Relaxed structures from a DFT study of the aqueous equilibrium [Ru(C2H4NO2)(H2O)4]²⁺ + C2H4NO2⁻ ⇌ [Ru(C2H4NO2)2(H2O)2]⁺ + 2 H2O; ligand, in any protonation state: glycinate

They can include metastable forms and fragments. Learned potentials proposed many of the starting structures.

A dissolved species (4 C, 12 H, 2 N, 6 O and 1 Ru atoms, charge +1, doublet), relaxed in B3LYP-D4 in a continuum of water:
25
pbc="F F F"
Ru 0.026 -0.04 -0.207
N -1.872 -0.96 -0.106
C -1.794 -2.073 0.869
C -0.613 -1.916 1.818
O 0.319 -1.064 1.465
O -0.527 -2.59 2.84
H -2.219 -1.305 -1.005
H -2.554 -0.264 0.211
H -1.635 -3.017 0.325
H -2.719 -2.172 1.452
N 1.885 0.939 -0.008
C 1.629 2.332 0.428
C 0.248 2.488 1.051
O -0.049 3.492 1.693
O -0.612 1.524 0.83
H 2.438 0.447 0.7
H 2.452 0.938 -0.86
H 1.653 2.995 -0.45
H 2.39 2.685 1.137
O -0.308 1.011 -1.992
O 0.729 -1.673 -1.322
H 0.457 1.299 -2.519
H -0.946 0.624 -2.615
H 1.52 -1.526 -1.868
H 0.101 -2.175 -1.869

A dissolved species (4 C, 12 H, 2 N, 6 O and 1 Ru atoms, charge +1, doublet), relaxed in B3LYP-D4 in a continuum of water:
25
pbc="F F F"
Ru -0.162 0.245 0.096
N -1.884 -0.978 0.008
C -1.871 -1.696 -1.289
C -0.968 -1.017 -2.31
O -0.097 -0.155 -1.844
O -1.03 -1.302 -3.502
H -2.739 -0.42 0.087
H -1.916 -1.651 0.778
H -2.881 -1.798 -1.708
H -1.465 -2.708 -1.138
N 1.689 1.256 0.014
C 2.714 0.386 0.635
C 2.277 -1.072 0.676
O 3.08 -1.97 0.912
O 1.001 -1.311 0.493
H 1.924 1.428 -0.968
H 1.685 2.173 0.469
H 2.864 0.696 1.681
H 3.682 0.462 0.121
O -1.355 1.924 -0.307
O -0.267 0.68 2.145
H -1.001 2.787 -0.033
H -2.293 1.914 -0.052
H 0.159 1.49 2.475
H -1.144 0.637 2.563

A dissolved species (4 C, 12 H, 2 N, 6 O and 1 Ru atoms, charge +1, doublet), relaxed in B3LYP-D4 in a continuum of water:
25
pbc="F F F"
Ru -0.098 -0.262 -0.257
N -1.733 -0.676 1.015
C -2.117 0.587 1.69
C -1.596 1.813 0.953
O -0.638 1.615 0.08
O -2.027 2.935 1.202
H -1.506 -1.389 1.713
H -2.529 -1.044 0.486
H -3.205 0.669 1.809
H -1.665 0.611 2.693
N 1.615 0.353 -1.332
C 2.638 0.785 -0.35
C 2.37 0.227 1.042
O 3.233 0.253 1.914
O 1.163 -0.233 1.271
H 1.409 1.118 -1.979
H 1.984 -0.41 -1.906
H 3.651 0.501 -0.666
H 2.61 1.881 -0.257
O 0.415 -2.265 -0.617
O -1.396 -0.316 -1.906
H -0.288 -2.926 -0.494
H 0.874 -2.498 -1.442
H -2.171 -0.903 -1.881
H -0.991 -0.426 -2.783

A dissolved species (4 C, 12 H, 2 N, 6 O and 1 Ru atoms, charge +1, doublet), relaxed in B3LYP-D4 in a continuum of water:
25
pbc="F F F"
Ru -0.247 -0.296 -0.23
N -0.138 1.756 -0.428
C -1.405 2.369 0.046
C -2.566 1.385 -0.036
O -2.247 0.13 -0.123
O -3.731 1.783 0.024
H 0.654 2.153 0.087
H 0.02 1.991 -1.413
H -1.29 2.642 1.105
H -1.64 3.281 -0.519
N 1.817 -0.717 -0.177
C 2.177 -1.103 1.208
C 1.199 -0.51 2.212
O 1.441 -0.501 3.415
O 0.087 -0.031 1.713
H 2.073 -1.467 -0.826
H 2.36 0.103 -0.464
H 3.201 -0.796 1.462
H 2.116 -2.197 1.306
O -0.549 -2.4 0.012
O -0.411 -0.465 -2.297
H 0.009 -2.995 -0.518
H -1.465 -2.683 -0.15
H -0.262 -1.342 -2.69
H -1.203 -0.088 -2.721

A dissolved species (4 C, 14 H, 2 N, 7 O and 1 Ru atoms, charge +1, doublet), relaxed in B3LYP-D4 in a continuum of water:
28
pbc="F F F"
Ru -0.078 0.817 0.173
N -1.27 -0.873 0.375
C -2.463 -0.538 1.192
C -2.748 0.959 1.188
O -1.77 1.732 0.809
O -3.834 1.393 1.57
H -1.565 -1.181 -0.558
H -0.784 -1.672 0.792
H -2.27 -0.821 2.237
H -3.35 -1.088 0.85
N 1.735 -0.098 -0.441
C 1.831 -1.531 -0.786
C 1.173 -2.002 -2.079
O 0.314 -1.251 -2.726
O 1.463 -3.116 -2.498
H 2.38 0.056 0.343
H 2.127 0.464 -1.206
H 2.889 -1.822 -0.865
H 1.395 -2.126 0.031
O -0.585 0.873 -1.714
O 0.552 0.655 2.181
O 0.99 2.679 -0.063
H 0.002 -0.357 -2.301
H -0.212 1.656 -2.152
H 1.348 1.146 2.448
H 0.616 -0.226 2.587
H 0.409 3.453 0.032
H 1.706 2.819 0.581

A dissolved species (4 C, 14 H, 2 N, 7 O and 1 Ru atoms, charge +1, doublet), relaxed in B3LYP-D4 in a continuum of water:
28
pbc="F F F"
Ru -0.174 -0.515 0.744
N -1.255 -0.29 -1.017
C -2.171 0.875 -0.896
C -2.308 1.347 0.544
O -3.151 2.179 0.862
O -1.464 0.839 1.411
H -1.806 -1.139 -1.174
H -0.673 -0.192 -1.853
H -1.769 1.719 -1.474
H -3.166 0.638 -1.296
N 1.236 0.948 0.277
C 1.501 1.499 -1.073
C 2.162 0.555 -2.085
O 2.486 1.075 -3.171
O 2.354 -0.669 -1.789
H 0.968 1.738 0.876
H 2.121 0.616 0.678
H 2.166 2.37 -0.967
H 0.563 1.871 -1.506
O -1.491 -2.044 1.343
O 1.147 -1.898 0.003
O 0.827 -0.652 2.643
H -1.82 -2.669 0.673
H -1.186 -2.58 2.095
H 1.7 -1.427 -0.752
H 1.774 -2.264 0.649
H 0.267 -0.392 3.394
H 1.161 -1.539 2.86

A dissolved species (4 C, 14 H, 2 N, 7 O and 1 Ru atoms, charge +1, doublet), relaxed in B3LYP-D4 in a continuum of water:
28
pbc="F F F"
Ru -0.014 0.577 0.517
N -1.186 -1.131 0.59
C -2.582 -0.736 0.908
C -2.64 0.607 1.625
O -1.586 1.366 1.522
O -3.657 0.954 2.226
H -1.167 -1.657 -0.288
H -0.837 -1.772 1.309
H -3.09 -1.503 1.508
H -3.139 -0.616 -0.034
N 1.696 -0.338 -0.368
C 1.889 -0.366 -1.841
C 0.957 -1.34 -2.564
O -0.318 -1.029 -2.648
O 1.39 -2.366 -3.072
H 1.781 -1.294 -0.006
H 2.505 0.16 0.019
H 1.731 0.649 -2.232
H 2.917 -0.677 -2.063
O -0.787 0.983 -1.232
O 0.859 0.098 2.38
O 1.052 2.454 0.452
H -0.549 -0.153 -2.141
H -0.436 1.819 -1.583
H 1.685 0.551 2.619
H 0.964 -0.832 2.643
H 0.603 3.157 0.952
H 1.96 2.435 0.8

A dissolved species (4 C, 14 H, 2 N, 7 O and 1 Ru atoms, charge +1, doublet), relaxed in B3LYP-D4 in a continuum of water:
28
pbc="F F F"
Ru -0.34 0.339 -0.649
N -0.063 -1.694 -1.023
C 1.395 -1.975 -1.032
C 2.178 -0.893 -0.306
O 1.529 0.221 -0.044
O 3.356 -1.042 -0.008
H -0.477 -1.981 -1.915
H -0.522 -2.268 -0.31
H 1.62 -2.953 -0.587
H 1.754 -1.984 -2.072
N -1.065 -0.013 1.273
C -0.116 -0.153 2.402
C 0.614 1.142 2.776
O 0.218 2.238 2.271
O 1.537 1.026 3.611
H -1.641 -0.862 1.242
H -1.72 0.746 1.493
H 0.613 -0.938 2.168
H -0.677 -0.476 3.294
O 0.3 0.756 -2.612
O -2.314 0.458 -1.289
O -0.504 2.409 -0.19
H 0.111 0.111 -3.315
H 0.048 1.628 -2.962
H -2.821 -0.355 -1.456
H -2.911 1.095 -0.858
H -0.228 2.461 0.785
H 0.124 2.959 -0.686

A dissolved species (4 C, 16 H, 2 N, 8 O and 1 Ru atoms, charge +1, doublet), relaxed in B3LYP-D4 in a continuum of water:
31
pbc="F F F"
Ru -1.017 -0.728 -0.863
N -0.721 -1.945 0.821
C -0.702 -1.36 2.186
C 0.517 -0.441 2.373
O 1.595 -0.949 2.731
O 0.351 0.805 2.123
H -1.452 -2.665 0.804
H 0.154 -2.459 0.669
H -0.647 -2.172 2.926
H -1.635 -0.802 2.335
N 2.384 1.989 0.708
C 2.788 1.212 -0.499
C 1.534 0.747 -1.238
O 0.933 -0.224 -0.651
O 1.165 1.321 -2.274
H 1.976 2.897 0.448
H 3.201 2.188 1.299
H 3.405 1.854 -1.137
H 3.365 0.343 -0.16
O -1.275 0.407 -2.671
O -1.461 0.995 0.295
O -3.073 -1.156 -0.889
O -0.618 -2.312 -1.901
H 1.664 1.487 1.309
H -1.963 1.089 -2.603
H -0.406 0.889 -2.738
H -0.805 1.071 1.064
H -1.419 1.825 -0.208
H -3.506 -1.264 -0.024
H -3.618 -0.523 -1.388
H -0.716 -2.117 -2.848

A dissolved species (4 C, 14 H, 2 N, 7 O and 1 Ru atoms, charge +1, doublet), relaxed in B3LYP-D4 in a continuum of water:
28
pbc="F F F"
Ru -0.352 -0.315 -0.979
N 0.538 1.078 3.391
C -0.871 1.396 3.046
C -1.228 0.97 1.629
O -0.291 0.407 0.969
O -2.385 1.198 1.235
H 0.73 0.069 3.312
H 0.752 1.363 4.357
H -1.528 0.88 3.758
H -1.019 2.479 3.151
N 1.615 -0.978 -0.897
C 1.885 -1.821 -2.087
C 0.906 -1.539 -3.221
O -0.189 -0.912 -2.904
O 1.143 -1.934 -4.364
H 1.798 -1.511 -0.043
H 2.262 -0.184 -0.877
H 2.915 -1.694 -2.447
H 1.753 -2.879 -1.813
O 0.261 1.634 -1.632
O -0.884 -2.076 -0.374
O -2.391 0.334 -1.232
H 1.201 1.561 2.769
H 1.165 1.926 -1.429
H -0.324 2.366 -1.374
H -1.841 -2.101 -0.215
H -3.003 -0.4 -1.406
H -2.619 0.686 -0.326

A dissolved species (4 C, 12 H, 2 N, 6 O and 1 Ru atoms, charge +1, doublet), relaxed in B3LYP-D4 in a continuum of water:
25
pbc="F F F"
Ru 0.175 -0.159 -0.3
N -1.476 -1.475 -0.381
C -2.668 -0.738 0.102
C -2.48 0.77 0.019
O -1.249 1.205 -0.1
O -3.435 1.536 0.108
H -1.329 -2.312 0.189
H -1.638 -1.81 -1.335
H -2.831 -0.975 1.164
H -3.574 -1.024 -0.449
N 1.689 1.281 0.011
C 1.751 1.569 1.463
C 1.116 0.463 2.296
O 0.323 -0.369 1.664
O 1.307 0.389 3.506
H 2.599 0.942 -0.316
H 1.509 2.144 -0.508
H 1.178 2.485 1.674
H 2.783 1.733 1.802
O 0.076 0.069 -2.386
O 1.648 -1.633 -0.549
H -0.258 -0.665 -2.929
H 0.88 0.394 -2.825
H 1.383 -2.441 -1.022
H 2.521 -1.381 -0.897

A dissolved species with 12 outer waters (4 C, 36 H, 2 N, 18 O and 1 Ru atoms, charge +1, doublet), relaxed in B3LYP-D4 in a continuum of water:
61
pbc="F F F"
Ru -0.445 -0.011 0.332
N -2.392 -0.821 0.115
C -2.854 -1.217 1.461
C -1.688 -1.568 2.374
O -0.52 -1.084 2.031
O -1.848 -2.232 3.395
H -2.365 -1.646 -0.489
H -3.075 -0.184 -0.317
H -3.559 -2.058 1.428
H -3.37 -0.362 1.926
N 1.429 0.843 0.835
C 1.213 1.72 2.003
C -0.204 2.269 2.031
O -0.501 3.263 2.696
O -1.096 1.606 1.346
H 2.164 0.152 1.046
H 1.787 1.4 0.056
H 1.93 2.552 2.038
H 1.339 1.13 2.924
O -0.402 1.092 -1.402
O 0.251 -1.643 -0.732
H 0.488 1.114 -1.861
H -1.102 0.852 -2.08
H 1.21 -1.569 -1.015
H -0.296 -1.853 -1.555
O 0.335 -4.15 0.579
H 0.258 -3.302 0.09
H 0.815 -4.74 -0.021
O -4.242 1.061 -1.277
H -4.004 1.806 -0.665
H -5.209 1.031 -1.315
O 3.464 -1.257 1.227
H 4.359 -1.259 1.637
H 2.889 -1.858 1.766
O 1.648 -2.745 2.604
H 0.933 -2.073 2.588
H 1.319 -3.402 1.951
O -3.382 2.904 0.502
H -2.566 2.473 0.848
H -3.078 3.737 0.111
O -1.307 -2.118 -2.78
H -1.713 -1.238 -2.985
H -0.873 -2.404 -3.598
O 2.045 1.071 -2.414
H 2.135 1.072 -3.379
H 2.409 0.205 -2.113
O 2.8 -1.347 -1.334
H 3.182 -1.362 -0.411
H 3.237 -2.056 -1.83
O -2.435 1.745 -5.447
H -1.79 2.468 -5.501
H -2.237 1.186 -6.215
O 5.983 -1.234 2.388
H 6.367 -0.344 2.426
H 6.636 -1.759 1.898
O -2.316 0.394 -3.061
H -3.113 0.648 -2.536
H -2.363 0.878 -3.921
O 1.391 4.629 4.218
H 1.584 5.444 3.731
H 0.741 4.151 3.654
